Relaxed surfaces of TiV2GaN2 (P63/mmc)

Miller indices refer to the conventional cell with roughly a = 2.9 Å, c = 17.5 Å. A slab's termination, or an adsorbate's site, needn't be the most stable one. Unless it was free, the lattice is the bulk crystal's, which may come from another functional.

A (10-10) slab (12 Ga, 24 N, 12 Ti and 24 V atoms), relaxed in r2SCAN:
72
Lattice="2.9303 0 0 0 17.9649 0 0 0 32.4012" pbc="T T F"
Ga 1.465 4.491 7.622
V 0 2.387 8.488
V 0 6.596 8.488
N 1.465 1.172 8.994
N 1.465 7.81 8.994
Ti 0 0.045 9.935
Ti 0 8.938 9.935
Ga 0 4.491 10.02
N 1.465 10.247 10.665
N 1.465 16.701 10.665
V 1.465 2.345 10.785
V 1.465 6.637 10.785
N 0 1.188 11.572
N 0 7.794 11.572
V 0 11.289 11.585
V 0 15.658 11.585
Ga 1.465 13.474 12.281
Ga 1.465 4.491 12.438
Ti 1.465 9.016 12.435
Ti 1.465 17.932 12.435
V 0 2.357 13.285
V 0 6.625 13.285
N 0 10.234 13.262
N 0 16.714 13.262
N 1.465 1.224 14.099
N 1.465 7.759 14.099
V 1.465 11.359 14.097
V 1.465 15.589 14.097
Ti 0 9.001 14.942
Ga 0 13.474 14.884
Ti 0 17.946 14.942
Ga 0 4.491 14.951
V 1.465 2.376 15.793
V 1.465 6.607 15.793
N 1.465 10.225 15.791
N 1.465 16.723 15.791
N 0 1.242 16.612
N 0 7.74 16.612
V 0 11.358 16.609
V 0 15.589 16.609
Ti 1.465 0.019 17.46
Ga 1.465 4.491 17.518
Ti 1.465 8.964 17.46
Ga 1.465 13.474 17.452
V 0 2.376 18.305
V 0 6.606 18.305
N 0 10.206 18.303
N 0 16.741 18.303
N 1.465 1.251 19.14
N 1.465 7.731 19.14
V 1.465 11.339 19.117
V 1.465 15.608 19.117
Ti 0 0.033 19.967
Ti 0 8.949 19.967
Ga 0 13.474 19.964
Ga 0 4.491 20.122
V 1.465 2.307 20.817
V 1.465 6.676 20.817
N 1.465 10.17 20.83
N 1.465 16.777 20.83
V 0 11.328 21.617
V 0 15.62 21.617
N 0 1.264 21.737
N 0 7.718 21.737
Ga 1.465 13.474 22.382
Ti 1.465 9.027 22.468
Ti 1.465 17.92 22.468
N 0 10.154 23.408
N 0 16.793 23.408
V 1.465 11.369 23.915
V 1.465 15.578 23.915
Ga 0 13.474 24.78

A (10-12) slab (12 Ga, 24 N, 12 Ti and 24 V atoms), relaxed in r2SCAN:
72
Lattice="2.9303 0 0 0 18.661 0 0 0 31.3302" pbc="T T F"
V 0 4.698 7.632
N 1.465 3.648 8.399
Ga 0 7.23 8.44
V 1.465 9.442 8.862
N 0 10.738 9.043
Ti 0 2.809 9.628
Ti 1.465 12.077 9.664
V 1.465 5.288 9.793
N 0 13.542 10.017
V 1.465 14.76 10.638
N 1.465 1.759 10.657
Ga 0 17.064 10.779
N 0 4.365 10.876
Ga 1.465 7.748 10.85
V 0 10.056 11.075
N 1.465 11.385 11.535
V 0 0.953 11.735
Ti 1.465 3.404 12.042
Ti 0 12.791 12.047
V 0 5.924 12.228
N 1.465 14.187 12.512
V 0 15.487 13.034
N 0 2.426 13.143
Ga 0 8.432 13.234
Ga 1.465 17.77 13.152
N 1.465 5.06 13.315
V 1.465 10.709 13.493
N 0 12.016 13.98
V 1.465 1.586 14.25
Ti 0 4.087 14.452
Ti 1.465 13.441 14.454
V 1.465 6.618 14.648
N 0 14.855 14.946
V 1.465 16.175 15.412
N 1.465 3.132 15.595
N 0 5.749 15.737
Ga 1.465 9.106 15.683
Ga 0 18.436 15.65
V 0 11.366 15.921
N 1.465 12.686 16.388
V 0 2.262 16.685
Ti 1.465 4.793 16.881
Ti 0 14.1 16.88
V 0 7.295 17.083
N 1.465 15.525 17.354
V 0 16.832 17.84
N 0 3.821 18.017
Ga 1.465 0.448 18.099
N 1.465 6.454 18.19
Ga 0 9.771 18.181
V 1.465 12.054 18.299
N 0 13.354 18.822
V 1.465 2.956 19.105
Ti 0 5.476 19.291
Ti 1.465 14.75 19.287
V 1.465 7.927 19.598
N 0 16.156 19.799
V 1.465 17.486 20.258
Ga 0 1.133 20.482
N 1.465 4.515 20.457
Ga 1.465 10.478 20.554
N 0 7.121 20.676
V 0 12.782 20.695
N 1.465 13.999 21.317
V 0 3.592 21.539
Ti 1.465 6.07 21.705
Ti 0 15.464 21.669
N 1.465 16.803 22.29
V 0 18.099 22.471
Ga 1.465 1.65 22.893
N 0 5.232 22.933
V 1.465 4.182 23.701

A (0001) slab (4 Ga, 8 N, 4 Ti and 8 V atoms), relaxed in r2SCAN with the first 10 atoms held:
24
Lattice="2.9303 0 0 0 5.0491 0 0 0 30.5417" pbc="T T F"
Ti 0 0 11.841
Ti 1.465 2.525 11.841
N 1.465 0.842 13.077
N 0 3.367 13.077
V 0 1.66 14.209
V 1.465 4.185 14.209
Ga 0 0.015 16.332
Ga 1.465 2.539 16.332
V 0 1.66 18.456
V 1.465 4.185 18.456
Ga 0 0.035 7.295
Ga 1.465 2.559 7.295
V 1.465 0.865 9.46
V 0 3.39 9.46
N 0 1.684 10.605
N 1.465 4.208 10.605
N 1.465 0.843 19.601
N 0 3.368 19.601
Ti 0 0.005 20.841
Ti 1.465 2.53 20.841
N 0 1.687 22.091
N 1.465 4.212 22.091
V 1.465 0.838 23.182
V 0 3.362 23.182

A (10-13) slab (20 Ga, 40 N, 20 Ti and 40 V atoms, net moment 1.6 μB), relaxed in r2SCAN with the first 48 atoms held:
120
Lattice="5.8378 0 0 -1.4252 19.5076 0 0 0 26.9212" pbc="T T F"
V 1.413 3.791 11.339
V 4.332 3.791 11.339
Ti -0.023 6.297 11.494
Ti 2.896 6.297 11.494
V 1.46 8.802 11.65
V 4.379 8.802 11.65
V 1.436 18.4 12.018
V 4.355 18.4 12.018
Ga 1.438 1.17 12.085
Ga 4.357 1.17 12.085
N -0.007 17.023 12.365
N 2.912 17.023 12.365
N -0.03 4.5 12.569
N 2.889 4.5 12.569
Ti 1.448 15.556 12.661
Ti 4.367 15.556 12.661
N 1.432 7.105 12.754
N 4.351 7.105 12.754
N -0.016 14.09 12.958
N 2.903 14.09 12.958
Ga -0.036 10.435 13.238
Ga 2.883 10.435 13.238
V 1.46 12.713 13.305
V 4.379 12.713 13.305
V -0.058 2.803 13.673
V 2.861 2.803 13.673
Ti 1.425 5.309 13.828
Ti 4.344 5.309 13.828
V -0.011 7.814 13.984
V 2.908 7.814 13.984
Ga 2.886 0.182 14.419
Ga 5.805 0.182 14.419
V -0.035 17.412 14.352
V 2.884 17.412 14.352
N 1.441 16.035 14.699
N 4.36 16.035 14.699
N 1.418 3.512 14.903
N 4.337 3.512 14.903
Ti -0.023 14.569 14.995
Ti 2.896 14.569 14.995
N -0.038 6.117 15.088
N 2.88 6.117 15.088
N 1.432 13.102 15.292
N 4.351 13.102 15.292
Ga 1.413 9.448 15.572
Ga 4.331 9.448 15.572
V -0.011 11.725 15.639
V 2.908 11.725 15.639
V 0.048 0.783 7.593
V 2.966 0.782 7.593
Ga 1.476 3.077 7.586
Ga 4.392 3.077 7.588
N 0.048 18.975 7.622
N 2.967 18.975 7.623
Ti 1.461 17.55 8.066
Ti 4.379 17.546 8.067
N 1.468 9.094 8.233
N 4.359 9.123 8.245
N 0.01 16.054 8.234
N 2.933 16.058 8.227
Ga 0.038 12.48 8.563
Ga 2.917 12.458 8.56
V 1.512 14.767 8.686
V 4.425 14.758 8.681
V 0.001 4.779 9.096
V 2.918 4.78 9.094
V 2.889 9.73 9.121
Ti 1.445 7.359 9.175
Ti 4.367 7.366 9.179
V -0.018 9.728 9.166
V -0.039 19.383 9.707
V 2.879 19.384 9.706
Ga -0.024 2.156 9.832
Ga 2.894 2.157 9.831
N 1.459 17.997 10.012
N 4.379 17.998 10.012
N 1.452 5.503 10.209
N 4.367 5.507 10.204
Ti 0.006 16.541 10.346
Ti 2.926 16.541 10.344
N -0.016 8.106 10.401
N 2.905 8.114 10.398
N 1.456 15.085 10.627
N 4.376 15.081 10.624
Ga 4.365 11.421 10.842
Ga 1.433 11.413 10.873
V 0.007 13.709 10.988
V 2.926 13.708 10.988
V 1.388 1.821 15.971
V 4.307 1.82 15.971
Ti -0.046 4.338 16.181
Ti 2.873 4.337 16.182
V 1.429 6.844 16.3
V 4.349 6.843 16.301
V 1.385 16.348 16.652
V 4.304 16.348 16.652
Ga -0.034 18.657 16.81
Ga 2.885 18.657 16.81
N -0.042 15.024 17.099
N 2.876 15.023 17.099
N -0.066 2.542 17.233
N 2.853 2.542 17.233
Ti 1.435 13.547 17.254
Ti 4.354 13.547 17.254
N 1.396 5.114 17.448
N 4.314 5.113 17.448
N -0.071 12.134 17.711
N 2.848 12.135 17.711
V 1.352 10.811 17.795
V 4.27 10.81 17.797
Ga -0.075 8.526 17.89
Ga 2.844 8.526 17.891
V 2.843 0.938 18.331
V 5.761 0.937 18.33
Ti 1.379 3.264 18.499
Ti 4.298 3.264 18.499
V -0.1 5.836 18.553
V 2.819 5.837 18.553
N 1.39 1.404 19.302
N 4.309 1.404 19.302

A (10-11) slab (20 Ga, 40 N, 20 Ti and 40 V atoms), relaxed in r2SCAN with the first 64 atoms held:
120
Lattice="5.8378 0 0 1.4709 18.1428 0 0 0 29.8829" pbc="T T F"
Ti 1.448 17.435 11.734
Ti 4.367 17.435 11.734
N 1.441 7.081 11.98
N 4.36 7.081 11.98
Ga 2.909 3.738 12.369
Ga 5.828 3.738 12.369
N 2.903 16.094 12.398
N 5.822 16.094 12.398
V 1.46 10.648 12.495
V 4.379 10.648 12.495
V 1.413 1.52 12.89
V 4.332 1.52 12.89
Ti 2.896 8.186 12.989
Ti 5.815 8.186 12.989
V 1.46 14.852 13.088
V 4.379 14.852 13.088
V 1.413 5.725 13.484
V 4.332 5.725 13.484
N 2.889 0.279 13.58
N 5.808 0.279 13.58
Ga 2.883 12.635 13.609
Ga 5.802 12.635 13.609
N 1.432 9.292 13.998
N 4.351 9.292 13.998
Ti 2.896 17.081 14.244
Ti 5.815 17.081 14.244
N 2.889 6.727 14.49
N 5.808 6.727 14.49
Ga 1.438 3.384 14.879
Ga 4.357 3.384 14.879
N 1.432 15.74 14.908
N 4.351 15.74 14.908
V 2.908 10.294 15.004
V 5.827 10.294 15.004
V 2.861 1.166 15.4
V 5.78 1.166 15.4
Ti 1.425 7.832 15.499
Ti 4.344 7.832 15.499
V 2.908 14.498 15.597
V 5.827 14.498 15.597
V 2.861 5.371 15.993
V 5.78 5.371 15.993
Ga 1.413 12.281 16.119
Ga 4.331 12.281 16.119
N 2.889 18.068 16.09
N 5.808 18.068 16.09
N 2.88 8.937 16.508
N 5.799 8.937 16.508
Ti 1.425 16.727 16.753
Ti 4.344 16.727 16.753
N 1.418 6.373 16.999
N 4.337 6.373 16.999
Ga 2.886 3.03 17.388
Ga 5.805 3.03 17.388
N 2.88 15.385 17.417
N 5.799 15.385 17.417
V 1.437 9.939 17.514
V 4.356 9.939 17.514
V 1.39 0.812 17.91
V 4.309 0.812 17.91
Ti 2.873 7.478 18.008
Ti 5.792 7.478 18.008
V 1.437 14.144 18.107
V 4.356 14.144 18.107
Ga 2.957 4.438 7.566
Ga 5.876 4.438 7.566
V 1.517 2.23 8.155
V 4.435 2.23 8.155
N 2.945 0.967 8.494
N 5.864 0.967 8.494
V 1.517 6.377 8.764
V 4.435 6.377 8.764
Ti 2.912 17.833 9.28
Ti 5.831 17.833 9.28
N 2.949 7.491 9.426
N 5.868 7.491 9.426
N 1.456 16.43 9.816
N 4.375 16.43 9.816
Ga 1.444 4.076 9.977
Ga 4.363 4.076 9.977
V 2.858 1.866 10.418
V 5.777 1.866 10.418
Ti 1.446 8.507 10.549
Ti 4.365 8.507 10.549
V 2.952 15.3 10.595
V 5.871 15.3 10.595
V 2.863 6.077 11.011
V 5.782 6.077 11.011
N 1.436 0.612 11.056
N 4.355 0.612 11.056
Ga 1.466 13.036 11.088
Ga 4.385 13.036 11.088
N 2.903 9.655 11.461
N 5.822 9.655 11.461
V 1.369 5.089 18.492
V 4.288 5.089 18.492
Ga 2.852 11.914 18.617
Ga 5.771 11.914 18.617
N 4.341 17.753 18.659
N 7.26 17.753 18.659
N 1.408 8.563 19.033
N 4.327 8.563 19.033
Ti 2.886 16.357 19.185
Ti 5.804 16.357 19.185
N 2.854 5.97 19.562
N 5.773 5.97 19.562
V 2.898 9.61 20.023
V 5.816 9.61 20.023
N 1.38 15.106 19.992
N 4.299 15.106 19.992
V 2.799 13.846 20.41
V 5.718 13.846 20.41
Ti 1.4 7.155 20.452
Ti 4.318 7.155 20.452
Ga 1.371 11.695 21.085
Ga 4.289 11.695 21.085
N 2.795 8.133 21.574
N 5.714 8.133 21.574
V 1.271 9.279 22.221
V 4.19 9.279 22.221

A (10-13) slab (20 Ga, 40 N, 20 Ti and 40 V atoms), relaxed in r2SCAN:
120
Lattice="5.8378 0 0 -1.4252 19.5076 0 0 0 26.3699" pbc="T T F"
Ti 1.446 7.287 7.551
V 2.869 9.745 7.647
V 0.11 9.785 7.75
Ga 0.026 2.037 8.134
Ga 2.9 2.036 8.137
N 4.414 17.981 8.149
V 0.07 19.283 8.121
V 2.988 19.289 8.133
N 1.496 17.979 8.154
N 1.444 5.579 8.425
N 4.353 5.377 8.58
N -0.015 8.068 8.571
N 2.883 8.066 8.597
Ti -0.006 16.556 8.599
Ti 2.913 16.561 8.599
N 1.458 15.079 8.754
N 4.38 15.081 8.75
Ga 4.345 11.533 8.983
Ga 1.491 11.575 8.991
V 0.026 13.787 9.206
V 2.949 13.804 9.21
V 1.436 3.887 9.477
V 4.356 3.88 9.451
Ti -0.043 6.305 9.642
Ti 2.924 6.285 9.636
V 4.373 8.741 9.793
V 1.447 8.807 9.9
V 1.41 18.397 10.241
V 4.334 18.397 10.242
Ga 4.352 1.134 10.42
Ga 1.437 1.166 10.37
N -0.011 17.007 10.543
N 2.908 17.009 10.545
N -0.023 4.474 10.735
N 2.888 4.479 10.736
N 1.425 7.094 10.941
N 4.351 7.107 10.935
Ti 1.452 15.549 10.873
Ti 4.373 15.548 10.872
N -0.011 14.088 11.148
N 2.903 14.09 11.15
Ga -0.065 10.459 11.341
Ga 2.913 10.452 11.355
V 1.463 12.701 11.496
V 4.381 12.718 11.5
V -0.031 2.797 11.886
V 2.878 2.79 11.886
Ti 1.426 5.306 12.007
Ti 4.346 5.29 11.987
V -0.023 7.817 12.165
V 2.905 7.808 12.156
V -0.047 17.405 12.545
V 2.873 17.411 12.544
Ga 2.868 0.162 12.669
Ga 5.811 0.165 12.651
N 1.436 16.042 12.898
N 4.353 16.04 12.896
N 1.422 3.52 13.112
N 4.344 3.512 13.108
Ti -0.022 14.568 13.186
Ti 2.896 14.568 13.184
N -0.045 6.116 13.263
N 2.876 6.109 13.259
N 1.437 13.094 13.473
N 4.359 13.096 13.475
Ga 1.431 9.467 13.702
Ga 4.326 9.463 13.72
V 0.001 11.725 13.827
V 2.921 11.731 13.826
V 1.394 1.82 14.214
V 4.322 1.811 14.205
Ti -0.047 4.338 14.384
Ti 2.873 4.322 14.364
V 1.421 6.838 14.485
V 4.33 6.832 14.484
V 1.411 16.435 14.875
V 4.331 16.418 14.871
Ga -0.039 18.684 15.016
Ga 2.939 18.677 15.03
N -0.029 15.046 15.22
N 2.885 15.048 15.223
N -0.052 2.522 15.436
N 2.874 2.534 15.429
Ti 1.421 13.587 15.497
Ti 4.339 13.588 15.498
N 1.411 5.15 15.634
N 4.322 5.155 15.636
N -0.034 12.127 15.826
N 2.884 12.129 15.827
Ga -0.052 8.494 15.951
Ga 2.862 8.462 16
V 1.464 10.739 16.129
V 4.378 10.74 16.129
V 2.852 0.821 16.47
V 5.764 0.888 16.578
Ti 1.375 3.343 16.735
Ti 4.342 3.324 16.729
V -0.057 5.749 16.92
V 2.863 5.741 16.894
V -0.075 15.332 17.161
V 2.848 15.349 17.165
Ga 1.383 17.562 17.379
Ga 4.366 17.603 17.388
N 1.416 14.057 17.617
N 4.332 14.055 17.62
N 1.416 1.562 17.774
N 4.314 1.561 17.8
N -0.054 4.252 17.79
Ti -0.04 12.574 17.771
Ti 2.88 12.58 17.772
N 2.855 4.05 17.946
Ga 1.4 7.592 18.234
Ga 4.273 7.591 18.237
V -0.114 9.846 18.238
V 2.804 9.853 18.249
N 1.377 11.156 18.216
N 4.297 11.155 18.221
V 2.764 19.351 18.62
V 0.005 19.391 18.724
Ti 2.853 2.342 18.82

A (0001) slab (8 Ga, 16 N, 8 Ti and 16 V atoms, net moment 1.2 μB), relaxed in r2SCAN:
48
Lattice="2.9303 0 0 0 10.0982 0 0 0 32.6649" pbc="T T F"
Ga 0 0.099 7.405
Ga 1.465 2.548 7.455
V 1.465 5.843 9.443
V 0 3.353 9.478
V 0 8.453 9.468
V 1.465 0.865 9.553
N 0 6.719 10.535
N 0 1.704 10.639
N 1.465 4.199 10.589
N 1.465 9.251 10.603
Ti 0 5.051 11.811
Ti 1.465 7.568 11.799
Ti 1.465 2.529 11.864
Ti 0 10.094 11.855
N 1.465 0.837 13.094
N 0 3.371 13.088
N 1.465 5.887 13.056
N 0 8.401 13.061
V 0 1.655 14.225
V 1.465 4.192 14.212
V 0 6.703 14.202
V 1.465 9.215 14.211
Ga 0 0.007 16.334
Ga 1.465 2.532 16.339
Ga 0 5.056 16.33
Ga 1.465 7.581 16.326
V 0 6.704 18.44
V 0 1.654 18.463
V 1.465 4.166 18.454
V 1.465 9.241 18.453
N 1.465 0.838 19.609
N 0 3.352 19.604
N 1.465 5.886 19.571
N 0 8.421 19.577
Ti 0 5.045 20.81
Ti 1.465 7.578 20.801
Ti 0 0.002 20.854
Ti 1.465 2.519 20.866
N 0 6.753 22.026
N 0 1.67 22.129
N 1.465 4.202 22.061
N 1.465 9.249 22.076
V 1.465 5.914 23.112
V 1.465 0.794 23.222
V 0 3.404 23.197
V 0 8.402 23.187
Ga 1.465 7.598 25.21
Ga 0 5.148 25.26
